Relaxed crystal structures

TaTe2 (C2/m), relaxed in rev-vdW-DF2:
{"group": "C2/m", "cell": {"a": 19.313, "b": 3.645, "c": 9.428, "beta": 134.36}, "sites": [["Ta", "2a", 0, 0, 0], ["Ta", "4i", 0.6378, 0, 0.9869], ["Te", "4i", 0.6493, 0, 0.2868], ["Te", "4i", 0.2961, 0, 0.2118], ["Te", "4i", 0.9964, 0, 0.3012]]}

Ta2Sb (P4/nmm), relaxed in r2SCAN+D4:
{"group": "P4/nmm", "origin": 2, "cell": {"a": 3.453, "c": 10.651}, "sites": [["Ta", "2c", 0.25, 0.25, 0.074], ["Ta", "2c", 0.25, 0.25, 0.7829], ["Sb", "2c", 0.25, 0.25, 0.3584]]}

BiTa3Te5 (Cm), relaxed in r2SCAN+D4:
{"group": "Cm", "cell": {"a": 19.456, "b": 3.57, "c": 9.536, "beta": 132.87}, "sites": [["Ta", "2a", 0, 0, 0], ["Ta", "2a", 0.6455, 0, 1.006], ["Ta", "2a", 0.3667, 0, 0.0217], ["Bi", "2a", 0.6588, 0, 0.316], ["Te", "2a", 0.358, 0, 0.7289], ["Te", "2a", 0.298, 0, 0.2173], ["Te", "2a", 0.7132, 0, 0.8104], ["Te", "2a", 0.9973, 0, 0.299], ["Te", "2a", 0.0163, 0, 0.7234]]}

TaTe2 (C2/m), relaxed in r2SCAN+D4:
{"group": "I2/m", "cell": {"a": 6.691, "b": 3.573, "c": 13.531, "beta": 95.04}, "sites": [["Ta", "4i", 0.9354, 0, 0.7449], ["Te", "4i", 0.7014, 0, 0.9032], ["Te", "4i", 0.6973, 0, 0.3555]]}

TaTe2 (P21/m), relaxed in r2SCAN+D4:
{"group": "P2_1/m", "cell": {"a": 6.693, "b": 3.586, "c": 6.852, "beta": 85.76}, "sites": [["Ta", "2e", 0.1908, 0.25, 0.9948], ["Te", "2e", 0.8933, 0.25, 0.2958], ["Te", "2e", 0.5884, 0.25, 0.784]]}

TaTeSe (C2/m), relaxed in r2SCAN+D4:
{"group": "I2/m", "cell": {"a": 6.567, "b": 3.502, "c": 12.883, "beta": 89.51}, "sites": [["Ta", "4i", 1.0591, 0, 0.7546], ["Te", "4i", 0.6759, 0, 0.8709], ["Se", "4i", 0.6638, 0, 0.3879]]}

Ta2Te3Se (Cm), relaxed in r2SCAN+D4:
{"group": "Im", "cell": {"a": 6.628, "b": 3.544, "c": 13.213, "beta": 92.16}, "sites": [["Ta", "2a", 0.938, 0, 0.745], ["Ta", "2a", 0.0617, 0, 0.2545], ["Se", "2a", 0.6774, 0, 0.885], ["Te", "2a", 0.3162, 0, 0.0944], ["Te", "2a", 0.6852, 0, 0.3613], ["Te", "2a", 0.312, 0, 0.6356]]}

TaTe2 (Pnma), relaxed in r2SCAN+D4:
{"group": "Pnma", "cell": {"a": 6.692, "b": 3.569, "c": 13.588}, "sites": [["Ta", "4c", 0.1857, 0.25, 0.0043], ["Te", "4c", 0.0711, 0.25, 0.3954], ["Te", "4c", 0.421, 0.25, 0.6521]]}

TaTe2 (C2/m), relaxed in rev-vdW-DF2:
{"group": "I2/m", "cell": {"a": 6.679, "b": 3.539, "c": 13.418, "beta": 94.37}, "sites": [["Ta", "4i", 0.9341, 0, 0.7445], ["Te", "4i", 0.7008, 0, 0.9071], ["Te", "4i", 0.6959, 0, 0.3576]]}

TaTe2 (C2/m), relaxed in r2SCAN+D4:
{"group": "C2/m", "cell": {"a": 14.817, "b": 3.628, "c": 15.081, "beta": 93.43}, "sites": [["Ta", "2a", 0, 0, 0], ["Ta", "4i", 0.5795, 0, 0.1732], ["Ta", "4i", 0.2162, 0, 0.4231], ["Te", "4i", 0.0587, 0, 0.8218], ["Te", "4i", 0.6457, 0, 0.0126], ["Te", "4i", 0.2181, 0, 0.2296], ["Te", "4i", 0.8578, 0, 0.413], ["Te", "4i", 0.423, 0, 0.6343]]}

TaTeSe (Cm), relaxed in r2SCAN+D4:
{"group": "Cm", "cell": {"a": 18.984, "b": 3.565, "c": 9.22, "beta": 134.47}, "sites": [["Ta", "2a", 0, 0, 0], ["Ta", "2a", 0.6379, 0, 0.9877], ["Ta", "2a", 0.3661, 0, 0.0167], ["Se", "2a", 0.6377, 0, 0.2572], ["Se", "2a", 0.3615, 0, 0.7419], ["Se", "2a", 0.9882, 0, 0.2716], ["Te", "2a", 0.0008, 0, 0.692], ["Te", "2a", 0.2993, 0, 0.2217], ["Te", "2a", 0.702, 0, 0.7761]]}
